Relaxed structures: P3121 GaAsO4(0001) on P3121 GaPO4(0001)

4 cells of GaAsO4(0001) on 4 of GaPO4(0001), with [11-20] along [2-1-10]; the film is strained by −1.7% and −1.7% in the plane and +1.1% along its normal. The learned potential PET-MAD placed the film on the substrate, for up to three pairs of terminations. DFT then relaxed up to 6 Å on each side of the interface, with the rest of the substrate held and the rest of the film rigid, and the same atoms of each slab alone.

The interface (20 As, 44 Ga, 176 O and 24 P atoms), relaxed in r2SCAN+rVV10:
264
Lattice="-4.8423 8.3872 0 -4.8423 -8.3872 0 0 0 53.76" pbc="T T F"
O -3.885 -2.095 6.648
O -1.464 2.099 6.648
O -6.316 2.332 6.902
O -3.895 6.525 6.902
O -4.115 -6.561 7.931
P -5.679 -6.438 7.947
O -1.693 -2.368 7.931
P -3.258 -2.245 7.947
Ga -7.645 3.088 7.917
Ga -5.223 7.281 7.917
O -6.507 -2.677 8.016
O -4.086 1.517 8.016
P -7.957 -2.513 8.107
P -5.536 1.681 8.107
O -3.637 -3.768 8.588
O -6.322 0.438 8.573
O -1.215 0.425 8.588
O -3.901 4.631 8.573
O -6.059 -5.518 9.133
O -3.638 -1.324 9.133
O -8.521 -1.362 9.209
O -6.099 2.831 9.209
Ga -5.096 -4.139 9.827
Ga -2.675 0.055 9.827
Ga -7.442 -0.014 9.917
Ga -5.021 4.179 9.917
O -6.072 -2.844 10.601
O -8.468 1.325 10.601
O -3.651 1.35 10.601
O -6.047 5.518 10.601
O -4.105 -4.752 11.305
O -1.684 -0.558 11.305
O -6.518 -0.537 11.399
O -4.097 3.657 11.399
P -3.514 -6.086 11.788
P -5.935 -1.893 11.788
P -1.093 -1.892 11.788
P -3.514 2.301 11.788
O -4.468 -1.696 12.181
O -6.889 2.497 12.181
O -2.047 2.497 12.181
O -4.468 6.691 12.181
O -4.245 -6.685 12.994
O -6.666 -2.492 12.994
O -1.823 -2.492 12.994
O -4.245 1.702 12.994
Ga -3.517 -2.295 13.627
Ga -5.938 1.898 13.627
Ga -1.096 1.898 13.627
Ga -3.517 6.092 13.627
O -4.194 -3.86 14.259
O -6.615 0.333 14.259
O -1.773 0.333 14.259
O -4.194 4.527 14.259
O -5.982 -5.366 15.072
O -8.403 -1.172 15.072
O -3.561 -1.172 15.072
O -5.982 3.021 15.072
P -5.078 -4.194 15.465
P -7.499 0 15.465
P -2.657 0 15.465
P -5.078 4.194 15.465
O -5.982 -3.021 15.858
O -8.403 1.172 15.858
O -3.561 1.172 15.858
O -5.982 5.366 15.858
O -4.194 -4.527 16.671
O -6.615 -0.333 16.671
O -1.773 -0.333 16.671
O -4.194 3.86 16.671
Ga -3.517 -6.092 17.304
Ga -5.938 -1.898 17.304
Ga -1.096 -1.898 17.304
Ga -3.517 2.295 17.304
O -4.245 -1.702 17.937
O -6.666 2.492 17.937
O -1.823 2.492 17.937
O -4.245 6.685 17.937
O -4.468 -6.691 18.75
O -6.889 -2.497 18.75
O -2.047 -2.497 18.75
O -4.468 1.696 18.75
P -3.514 -2.301 19.142
P -5.935 1.893 19.142
P -1.093 1.892 19.142
P -3.514 6.086 19.142
O -4.077 -3.67 19.535
O -6.498 0.524 19.535
O -1.656 0.524 19.535
O -4.077 4.718 19.535
O -6.089 -5.562 20.348
O -8.51 -1.369 20.348
O -3.668 -1.369 20.348
O -6.089 2.825 20.348
Ga -5.072 -4.194 20.981
Ga -7.493 0 20.981
Ga -2.65 0 20.981
Ga -5.072 4.194 20.981
O -6.089 -2.825 21.614
O -8.51 1.369 21.614
O -3.668 1.369 21.614
O -6.089 5.562 21.614
O -4.077 -4.718 22.427
O -6.499 -0.524 22.427
O -1.656 -0.524 22.427
O -4.077 3.67 22.427
P -3.517 -6.089 22.826
P -5.938 -1.895 22.826
P -1.095 -1.895 22.826
P -3.517 2.298 22.826
O -4.469 -1.697 23.226
O -6.89 2.497 23.226
O -2.048 2.497 23.226
O -4.469 6.69 23.226
O -4.253 -6.69 24.03
O -6.674 -2.496 24.03
O -1.832 -2.496 24.03
O -4.253 1.697 24.03
Ga -3.521 -2.293 24.669
Ga -5.942 1.9 24.669
Ga -1.1 1.9 24.669
Ga -3.521 6.094 24.669
O -4.197 -3.839 25.329
O -6.618 0.355 25.329
O -1.776 0.355 25.33
O -4.197 4.548 25.329
O -5.942 -5.404 26.132
O -8.363 -1.21 26.132
O -3.52 -1.21 26.132
O -5.941 2.983 26.132
P -5.066 -4.208 26.537
P -7.487 -0.015 26.537
P -2.644 -0.015 26.537
P -5.066 4.179 26.537
O -5.996 -3.06 26.933
O -8.417 1.134 26.932
O -3.575 1.134 26.933
O -5.996 5.327 26.933
O -4.148 -4.606 27.713
O -6.569 -0.412 27.713
O -1.726 -0.412 27.714
O -4.148 3.782 27.714
Ga -4.18 -6.317 28.382
Ga -6.601 -2.124 28.382
Ga -1.759 -2.124 28.382
Ga -4.18 2.07 28.382
O -5.948 -6.288 28.894
O -8.369 -2.095 28.895
O -3.526 -2.095 28.895
O -5.947 2.099 28.895
O -5.865 -2.845 29.899
O -8.287 1.348 29.899
O -3.444 1.348 29.899
O -5.865 5.542 29.899
As -4.226 -2.736 30.277
As -6.647 1.458 30.277
As -1.805 1.458 30.277
As -4.226 5.652 30.277
O -3.656 -4.264 30.692
O -6.077 -0.07 30.692
O -1.235 -0.07 30.692
O -3.656 4.123 30.692
O -3.948 -1.755 31.623
O -6.369 2.439 31.623
O -1.527 2.439 31.623
O -3.948 6.633 31.623
Ga -5.055 -0.417 32.188
Ga -7.476 3.776 32.188
Ga -2.634 3.776 32.188
Ga -5.055 7.97 32.188
O -6.416 -3.231 32.744
O -8.837 0.962 32.744
O -3.995 0.962 32.744
O -6.416 5.156 32.744
O -3.638 -4.945 33.688
O -6.059 -0.751 33.688
O -1.217 -0.751 33.688
O -3.638 3.442 33.688
As -4.253 -6.456 34.099
As -6.674 -2.262 34.099
As -1.831 -2.262 34.099
As -4.253 1.931 34.099
O -5.876 -6.226 34.511
O -8.297 -2.033 34.511
O -3.454 -2.033 34.511
O -5.876 2.161 34.511
O -5.967 -2.971 35.468
O -8.388 1.223 35.468
O -3.546 1.222 35.468
O -5.967 5.416 35.468
Ga -4.24 -2.732 36.024
Ga -6.661 1.462 36.024
Ga -1.819 1.462 36.024
Ga -4.24 5.655 36.024
O -3.583 -4.347 36.581
O -6.005 -0.153 36.581
O -1.162 -0.153 36.581
O -3.583 4.04 36.581
O -4.028 -1.702 37.538
O -6.449 2.492 37.538
O -1.607 2.492 37.538
O -4.028 6.685 37.538
As -5.038 -0.411 37.95
As -7.46 3.783 37.95
As -2.617 3.783 37.95
As -5.038 7.976 37.95
O -6.449 -3.314 38.361
O -8.87 0.88 38.361
O -4.028 0.88 38.361
O -6.449 5.073 38.361
O -3.584 -4.862 39.318
O -6.006 -0.668 39.318
O -1.163 -0.668 39.318
O -3.584 3.526 39.318
Ga -4.241 -6.477 39.875
Ga -6.662 -2.283 39.875
Ga -1.819 -2.283 39.875
Ga -4.241 1.91 39.875
O -5.967 -6.237 40.431
O -8.389 -2.044 40.431
O -3.546 -2.044 40.431
O -5.967 2.15 40.431
O -5.876 -2.982 41.388
O -8.297 1.211 41.388
O -3.455 1.211 41.388
O -5.876 5.405 41.388
As -4.253 -2.752 41.8
As -6.674 1.441 41.8
As -1.832 1.441 41.8
As -4.253 5.635 41.8
O -3.554 -4.218 42.231
O -3.563 4.167 42.211
O -6.097 -0.064 42.261
O -1.295 -0.074 42.27
O -6.379 2.468 43.068
O -1.547 2.478 43.056
O -4.116 -1.774 43.206
O -4.112 6.617 43.199
Ga -5.235 -0.466 43.841
Ga -0.391 -0.47 43.817
Ga -7.513 3.673 43.832
Ga -2.699 3.677 43.835
O -6.646 -3.148 44.28
O -1.826 -3.145 44.305
O -4.456 -7.352 44.577
O -4.394 0.965 44.694
O -4.329 -4.671 44.827
O -4.318 3.711 44.802
O -6.296 -0.781 45.334
O -1.367 -0.815 45.368
O -1.924 2.552 45.449
As -5.143 -6.133 45.481
As -5.124 2.274 45.498
O -6.757 2.608 45.532
As -6.769 -2.319 45.741
As -1.887 -2.347 45.782
O -8.311 -2.335 46.413
O -3.434 -2.264 46.451
Ga -4.343 -3.846 46.619
Ga -4.306 4.452 46.616
O -5.902 -3.021 47.023
O -5.914 5.287 47.044
O -4.478 -5.726 47.081
O -4.495 2.666 47.074

The strained slab of P3121 GaAsO4(0001) alone (20 As, 20 Ga and 80 O atoms), relaxed in r2SCAN+rVV10:
120
Lattice="-4.8423 8.3872 0 -4.8423 -8.3872 0 0 0 32" pbc="T T F"
O -5.931 -6.433 6.904
O -3.509 -2.239 6.905
O -7.331 2.071 7.023
O -4.909 6.264 7.023
Ga -4.299 -6.022 7.558
O -6.12 -3.063 7.649
Ga -1.877 -1.828 7.558
O -3.699 1.131 7.649
As -4.602 -2.813 8.118
As -2.181 1.381 8.118
As -7.052 1.176 8.469
As -4.63 5.37 8.47
O -3.974 -4.443 8.611
O -6.096 -0.175 8.642
O -1.553 -0.249 8.612
O -8.746 0.772 8.551
O -3.675 4.018 8.641
O -6.324 4.965 8.551
O -4.086 -1.926 9.496
O -1.665 2.268 9.496
O -6.566 2.257 9.666
O -4.144 6.451 9.667
Ga -7.454 3.833 10.037
Ga -5.033 8.027 10.037
Ga -5.019 -0.462 10.154
Ga -2.598 3.731 10.155
O -6.442 -3.25 10.753
O -4.021 0.943 10.753
O -8.811 0.758 10.974
O -6.39 4.952 10.974
O -3.721 -4.981 11.514
O -1.3 -0.787 11.514
O -6.029 -0.777 11.66
O -3.608 3.417 11.66
As -4.243 -6.455 12.123
As -6.664 -2.261 12.123
As -1.822 -2.261 12.123
As -4.243 1.932 12.123
O -5.866 -6.225 12.535
O -8.287 -2.032 12.535
O -3.445 -2.032 12.535
O -5.866 2.162 12.535
O -5.957 -2.97 13.492
O -8.379 1.223 13.492
O -3.536 1.223 13.492
O -5.957 5.417 13.492
Ga -4.23 -2.731 14.048
Ga -6.652 1.463 14.048
Ga -1.809 1.463 14.048
Ga -4.23 5.656 14.048
O -3.574 -4.346 14.605
O -5.995 -0.152 14.605
O -1.152 -0.152 14.605
O -3.574 4.041 14.605
O -4.018 -1.701 15.562
O -6.439 2.493 15.562
O -1.597 2.493 15.562
O -4.018 6.686 15.562
As -5.029 -0.41 15.974
As -7.45 3.784 15.974
As -2.607 3.784 15.974
As -5.029 7.977 15.974
O -6.439 -3.313 16.385
O -8.861 0.881 16.385
O -4.018 0.881 16.385
O -6.439 5.074 16.385
O -3.575 -4.86 17.342
O -5.996 -0.667 17.342
O -1.153 -0.667 17.342
O -3.575 3.527 17.342
Ga -4.231 -6.476 17.898
Ga -6.652 -2.282 17.898
Ga -1.81 -2.282 17.898
Ga -4.231 1.911 17.898
O -5.958 -6.237 18.455
O -8.379 -2.043 18.455
O -3.537 -2.043 18.455
O -5.958 2.151 18.455
O -5.866 -2.981 19.412
O -8.287 1.212 19.412
O -3.445 1.212 19.412
O -5.866 5.406 19.412
As -4.243 -2.751 19.823
As -6.664 1.442 19.823
As -1.822 1.442 19.823
As -4.243 5.636 19.823
O -3.554 4.167 20.235
O -3.544 -4.216 20.255
O -6.087 -0.063 20.285
O -1.285 -0.073 20.294
O -6.369 2.469 21.091
O -1.537 2.479 21.08
O -4.107 -1.773 21.23
O -4.102 6.618 21.223
Ga -0.382 -0.469 21.841
Ga -5.225 -0.465 21.865
Ga -7.503 3.674 21.856
Ga -2.689 3.678 21.859
O -6.637 -3.147 22.304
O -1.816 -3.144 22.329
O -4.446 -7.351 22.601
O -4.384 0.966 22.717
O -4.308 3.712 22.826
O -4.319 -4.67 22.851
O -6.286 -0.78 23.358
O -1.357 -0.814 23.392
As -5.133 -6.132 23.505
As -5.114 2.275 23.522
O -1.914 2.553 23.473
O -6.747 2.609 23.556
As -6.759 -2.318 23.765
As -1.877 -2.346 23.806
O -8.301 -2.334 24.437
O -3.424 -2.263 24.475
Ga -4.333 -3.845 24.643
Ga -4.296 4.453 24.639
O -5.892 -3.02 25.047
O -4.468 -5.725 25.104
O -4.486 2.666 25.097
O -5.904 5.288 25.068
